Relaxed structures from a DFT study of interstitial H near the interface of amorphous Al2O3 on amorphous SiO2

They can include metastable forms and reference structures, such as a clean host or a free molecule. Learned potentials proposed many of the starting structures, and made any amorphous part.

A periodic cell (Al104HO296Si70, charge -1), relaxed in HSE06:
471
Lattice="11 11 0 -11 11 0 0 0 24.3453" pbc="T T T"
O 3.97 8.844 0.049
Al 2.501 2.891 0.058
Al 5.378 11.971 0.134
Al -5.571 12.078 0.057
Al 2.52 13.867 0.121
O 0.966 2.033 0.216
O -6.962 8.948 0.216
Si -3.92 7.472 0.271
Si 7.112 7.524 0.311
O 0.98 13.023 0.302
O 3.085 17.089 0.326
Si -2.166 5.221 0.417
O 3.006 6.138 0.36
O -6.905 13.165 0.416
O 4.129 13.163 0.489
Si -2.175 16.217 0.457
O -8.768 10.57 0.609
Al 5.944 15.849 0.596
O 2.311 10.507 0.7
Al -5.068 15.975 0.671
Al -0.483 2.906 0.8
Al 0.717 11.342 0.838
Al -10.444 11.387 0.82
Al -0.504 13.886 0.86
O -3.396 4.395 1.133
Al -1.066 18.744 1.147
O -1.333 1.445 1.211
O -4.976 6.579 1.177
Al -1.162 7.794 1.207
O -2.917 8.358 1.238
O -1.45 12.506 1.237
O -3.425 15.453 1.188
O 6.074 6.706 1.307
O 8.174 8.377 1.261
Al -7.233 10.238 1.519
O 1.928 19.115 1.511
O -1.502 6.087 1.645
O 1.916 8.167 1.623
O 2.583 3.547 1.726
Al 3.837 9.877 1.694
O 5.134 11.151 1.732
O -5.821 11.273 1.67
O -1.471 17.085 1.662
O 2.603 14.546 1.781
Al 2.42 6.482 1.948
Al 2.417 17.442 1.882
Al -6.848 13.912 2.116
O -5.632 15.11 2.052
O 5.399 15.117 2.081
Al 4.171 13.908 2.171
H 4.724 8.575 2.289
O -0.12 3.593 2.376
O -0.11 14.594 2.426
O -10.451 10.895 2.544
Al 8.55 12.298 2.541
O -0.353 19.481 2.49
O -0.463 8.525 2.578
O 0.507 10.93 2.571
Al -2.481 12.321 2.596
O 7.545 10.859 2.741
O 1.193 5.584 2.843
Al -3.574 9.139 2.834
O -3.488 10.884 2.796
O 1.197 16.599 2.832
Al 1.324 20.263 2.761
Al -5.589 6.825 2.922
O -5.159 8.487 2.949
Al 7.784 9.151 2.882
Al 1.238 9.284 2.89
Al -3.902 4.137 2.988
Al -0.686 5.197 2.962
Al 5.413 7.009 3.047
O 7.092 13.276 3.025
Al -3.947 15.174 3.032
Al -0.701 16.193 3.011
Al 1.512 3.717 3.126
O -7.913 9.979 3.097
O -3.92 13.318 3.075
O 2.952 10.049 3.25
Al 5.932 11.845 3.235
Al -5.078 11.905 3.248
Al 1.521 14.765 3.17
O 3.662 17.556 3.204
O 3.647 6.577 3.292
O -6.606 13.001 3.601
O -2.272 4.431 3.662
O 6.515 8.247 3.717
O 4.401 12.994 3.654
O -2.295 15.484 3.695
O 1.624 2.037 3.878
O -4.68 5.63 3.916
O -4.805 16.567 3.934
Al 0.313 0.906 3.962
Al 0.28 11.946 3.979
O 9.585 12.379 3.972
O -1.423 12.465 4.02
O 1.569 13.11 4.012
O -2.59 8.417 4.077
O -2.162 19.707 4.191
O -0.813 6.263 4.331
Al -0.805 7.996 4.326
Al -0.562 19.009 4.299
O 2.707 4.106 4.4
O 2.762 15.165 4.41
O -0.75 17.288 4.377
O 1.165 19.553 4.355
O 0.939 8.592 4.512
O -5.477 10.832 4.637
Al -7.175 10.308 4.658
Al 3.819 10.403 4.723
O 5.552 10.839 4.678
Al 3 5.774 4.788
Al 3.02 16.857 4.783
Al -7.879 13.38 4.961
Al 3.114 13.426 5.002
Al -1.892 5.185 5.329
Al 7.464 8.199 5.348
Al -1.61 2.333 5.449
Al -1.649 13.502 5.439
Al -1.896 16.268 5.371
O -0.147 3.262 5.458
O -10.71 10.907 5.459
O 0.228 10.938 5.486
O -0.277 14.584 5.483
O -7.519 8.867 5.635
O 3.504 8.899 5.63
O -8.012 11.585 5.571
Al -4.805 5.971 5.742
O 2.976 11.633 5.666
O -3.105 17.501 5.741
Al -3.105 8.225 5.786
O 4.382 16.779 5.849
Al -4.867 16.875 5.768
O 4.325 5.624 5.856
O -2.648 3.627 6.036
O -3.029 6.39 5.973
Al 1.832 8.385 5.968
Al 1.69 19.422 6.002
O 1.972 6.646 6.129
O -4.905 7.77 6.144
O 7.952 9.868 6.142
O -3.025 10.062 6.084
O -2.711 14.741 6.091
O 1.96 17.662 6.129
O 5.922 7.629 6.24
O -1.183 8.308 6.188
Al -4.515 11.038 6.171
Al 6.536 10.977 6.245
O -0.51 19.46 6.232
Al 9.723 10.324 6.411
Al -1.341 10.529 6.434
O -4.426 12.69 6.46
Al -9.378 11.209 6.597
Al 1.573 11.201 6.622
O 6.595 12.622 6.617
O -0.739 5.465 6.726
O 9.459 12.143 6.722
O -1.512 12.321 6.731
O -7.541 13.969 6.69
O 3.456 14.061 6.697
Al 4.634 8.538 6.92
Al -6.304 8.572 6.857
O -0.89 16.655 6.889
Al -0.055 3.914 7.045
O 6.081 15.577 6.96
Al 7.09 14.155 7.138
Al -0.173 15.097 7.139
O -4.96 15.574 7.069
O -5.405 10.031 7.246
Al -3.947 14.155 7.167
Al 4.283 4.531 7.297
O 5.563 9.982 7.257
Al 4.341 15.582 7.275
O -9.27 9.614 7.404
O 1.652 9.554 7.372
Al -0.878 18.263 7.512
Al -1.188 6.921 7.601
O 1.23 1.48 7.72
O 1.499 4.258 7.711
O 1.234 12.511 7.721
O 1.447 15.319 7.722
Al 1.822 5.967 7.82
Al 1.9 17.001 7.821
O 10.086 10.433 8.185
O -0.92 10.543 8.17
Al 2.44 13.885 8.24
Al -0.532 1.266 8.319
Al 2.467 2.827 8.265
Al -0.518 12.369 8.336
O 3.567 16.888 8.348
O -0.933 3.07 8.362
O 3.502 5.873 8.36
O -0.954 14.135 8.424
O 0.45 6.961 8.466
O -2.221 8.133 8.533
O -6.98 8.762 8.527
O 0.614 18.062 8.494
O 3.949 8.759 8.553
O -2.116 19.011 8.55
O -2.299 5.705 8.751
O -2.714 16.421 8.822
O 7.33 14.313 8.94
Al -8.538 9.41 9.033
Al 2.389 9.401 9.033
Al -5.289 9.623 8.988
Al 5.699 9.563 8.992
O -3.776 14.044 8.976
O -6.819 14.601 8.995
O 4.249 14.642 8.983
Al 8.922 9.644 9.231
Al -2.074 9.736 9.22
Al -2.047 4.048 9.333
O 7.313 10.325 9.319
O -3.683 10.411 9.318
Al -3.271 17.917 9.343
Al -3.24 7.019 9.421
Al -2.191 14.921 9.431
O -4.761 7.934 9.637
O 6.217 7.878 9.577
O -5.942 11.133 9.718
O 5.055 11.081 9.713
Al -5.24 14.612 9.849
Al 5.818 14.645 9.846
O 1.917 13.761 9.946
O 1.886 2.736 9.957
O -8.555 10.876 9.992
O 2.41 10.877 9.974
Al 3.684 5.341 10.149
Al 3.732 16.341 10.143
O -0.177 0.999 10.166
O 1.739 5.455 10.225
Al 0.67 6.875 10.245
O -0.17 12.056 10.175
O 1.795 16.47 10.217
O 1.869 8.219 10.319
Al 0.746 17.904 10.281
O -5.435 16.25 10.433
O 5.623 16.288 10.41
O 1.937 19.25 10.354
Al 6.66 11.598 10.502
Al -4.333 11.681 10.502
O 9.507 9.84 10.837
O -1.475 9.892 10.824
Al -9.435 12.236 10.815
Al 1.574 12.263 10.808
O -1.248 4.15 10.883
O -2.707 12.246 10.924
O 8.28 12.195 10.879
O -1.296 15.088 10.927
O -3.214 6.743 11.149
O 4.002 6.887 11.109
Al -6.962 10.848 11.119
Al 4.011 10.821 11.099
O 5.912 13.388 11.104
O -3.207 17.795 11.112
O 4.031 17.881 11.129
Al -5.123 6.97 11.226
Al 5.873 6.95 11.197
O -0.681 7.249 11.202
Si -1.35 11.436 11.199
Si 9.636 11.388 11.183
O -5.121 13.414 11.168
O -0.645 18.235 11.188
Al 1.502 3.95 11.302
Al 1.543 14.969 11.299
Si 2.921 7.98 11.62
Si 2.979 19.002 11.647
O 3.296 4.138 11.724
O 3.345 15.142 11.705
O -7.269 9.342 11.906
O 3.651 9.333 11.89
O -5.173 10.928 11.939
O 5.803 10.893 11.936
O 3.101 12.001 12.049
O -7.913 11.994 12.071
Si -1.938 18.075 12.122
O 0.918 2.34 12.2
O -3.419 3.96 12.238
Si -1.944 7.063 12.161
O 0.946 13.372 12.202
O -3.443 14.984 12.337
Si -1.84 4.275 12.384
Si -1.857 15.278 12.425
O 0.882 4.925 12.642
Si 6.435 13.929 12.599
O 0.932 15.957 12.626
O -0.822 11.64 12.711
O 10.146 11.607 12.701
Si -4.602 13.957 12.658
O 2.001 7.347 12.767
O -4.973 7.739 12.806
O 6.021 7.739 12.775
O 2.052 18.375 12.791
O -1.742 16.756 13.033
O -1.754 5.733 13.051
O -2.408 19.237 13.145
O -2.412 8.237 13.163
Si -0.244 1.982 13.307
Si 3.672 4.005 13.318
Si -0.213 13.016 13.32
Si 3.719 15.004 13.298
O -1.286 3.178 13.402
O -5.728 14.846 13.401
O 5.32 14.823 13.357
Si -4.917 11.23 13.506
Si 6.089 11.216 13.494
O 6.863 12.655 13.501
O -1.256 14.21 13.451
Si 1.633 5.97 13.575
O -4.167 12.679 13.554
Si 1.686 16.983 13.575
Si -7.774 12.086 13.702
Si 3.242 12.091 13.682
Si -3.911 8.395 13.811
Si 7.09 8.384 13.783
O -7.918 13.662 14.035
O 3.112 13.669 14.014
O 3.045 5.289 14.082
O -4.121 9.996 14.129
O 6.883 9.986 14.116
O 3.103 16.293 14.064
O -6.365 11.47 14.185
O 4.651 11.485 14.179
O -8.895 11.17 14.408
O 2.121 11.172 14.381
O 0.133 1.709 14.845
O 0.684 6.434 14.774
O 0.733 17.43 14.774
O 0.173 12.722 14.854
O -3.946 7.705 15.273
O 7.042 7.702 15.251
Si -9.947 11.6 15.56
Si 1.086 11.597 15.551
O 0.257 10.361 16.129
O 0.222 21.364 16.133
Si 0.002 6.5 16.212
Si 0.037 17.494 16.204
O -1.191 5.423 16.422
O -1.161 16.421 16.398
O -0.61 7.973 16.482
O -0.584 18.962 16.477
O 1.931 12.255 16.736
Si 6.873 7.783 16.845
O -9.126 12.266 16.756
Si -4.111 7.794 16.868
O 5.426 7.165 17.23
O 1.143 6.193 17.295
O -5.566 7.208 17.262
Si -0.268 9.338 17.265
O -3.883 9.366 17.329
O 7.088 9.355 17.33
O 1.183 17.191 17.284
Si -0.279 20.33 17.266
O -3.158 17.693 17.545
O -3.168 6.688 17.578
O -2.809 12.142 17.56
O 8.187 12.125 17.581
O 1.588 3.635 17.735
Si -2.134 5.47 17.743
O 1.677 14.639 17.688
Si -2.118 16.482 17.709
O -2.77 3.959 17.901
O -7.808 8.143 17.871
O 3.188 8.113 17.854
O -2.761 14.976 17.87
Si 1.849 2.104 18.111
O 9.454 9.913 18.055
O -1.522 9.951 18.054
Si 7.976 10.533 18.074
Si -3.007 10.555 18.065
Si 1.901 13.105 18.084
O 3.427 5.505 18.21
Si 4.223 6.929 18.25
Si 1.894 16.133 18.248
Si 1.848 5.135 18.264
Si -6.762 6.977 18.288
O 3.465 16.54 18.252
O 0.79 9.034 18.431
O 0.785 20.053 18.434
Si -2.935 13.493 18.522
Si 8.051 13.473 18.548
Si -8.712 8.927 18.94
Si 2.3 8.919 18.922
O -7.721 12.959 18.856
O 3.317 12.952 18.85
O -1.233 5.963 19.001
O -1.208 16.981 18.959
O 0.758 1.444 19.14
O -8.115 10.395 19.117
O 2.891 10.395 19.056
O 0.787 12.463 19.102
O -4.421 13.29 19.162
O 6.561 13.263 19.174
O -3.687 10.771 19.531
O 7.316 10.751 19.549
O 1.145 5.205 19.732
O 1.16 16.165 19.697
O -1.91 2.395 19.815
O 4.71 7.07 19.798
O -6.283 7.154 19.84
O -1.878 13.418 19.773
Si -7.611 11.705 19.878
Si 3.398 11.682 19.855
Si -4.598 11.986 20.125
Si 6.392 11.96 20.14
Si -0.284 16.67 20.25
Si -0.312 5.665 20.299
O 2.413 8.117 20.321
O 4.896 11.432 20.268
O -6.102 11.482 20.273
O 2.379 19.089 20.322
Si 0.827 12.266 20.729
Si 0.813 1.25 20.765
Si 3.743 7.506 21.032
O -1.243 4.623 21.11
Si -7.301 7.5 21.064
O -8.62 11.991 21.135
O 2.384 11.965 21.105
Si -1.284 14.068 21.147
O -1.227 15.652 21.072
Si -1.322 3.04 21.195
O -0.127 11.131 21.34
O 0.048 17.797 21.32
O 0.223 2.594 21.414
O -0.021 6.79 21.386
O 10.885 11.089 21.368
O 0.261 13.628 21.363
O -4.223 12.422 21.6
O 6.742 12.418 21.616
O 4.524 8.686 21.809
O -6.638 8.69 21.941
O 3.399 6.31 22.035
O 3.402 17.238 22.005
O -1.108 8.931 22.123
O -1.105 19.878 22.105
O -2.145 13.639 22.431
O -2.184 2.599 22.482
Si -0.003 7.841 22.592
Si 10.043 10.399 22.578
Si -0.925 10.453 22.588
Si 0.033 18.811 22.552
O 1.48 8.421 22.849
O 8.581 11.028 22.797
O -2.385 11.079 22.835
Si 7.768 12.417 22.838
Si -3.187 12.472 22.813
O 1.507 19.421 22.832
O 2.62 4.051 23.17
Si 5.024 9.235 23.216
O 2.599 14.988 23.191
Si -5.969 9.252 23.268
O -5.811 10.819 23.265
O 5.157 10.806 23.251
Si 3.524 16.294 23.322
Si 3.509 5.378 23.359
O 5.086 15.852 23.493
O -4.606 8.426 23.559
O 6.421 8.486 23.618
O -5.919 16 23.565
O -3.029 6.311 23.885
O -3.035 17.333 23.935
O -0.143 10.447 23.996
O -0.44 18.258 23.99
O -0.215 21.372 24.009
O -0.48 7.356 24.056
O -4.027 12.778 24.147
O -1.081 4.232 24.204
O 6.951 12.662 24.204
O -1.108 15.207 24.249
Al -8.778 8.88 24.291
Al 2.189 8.86 24.32
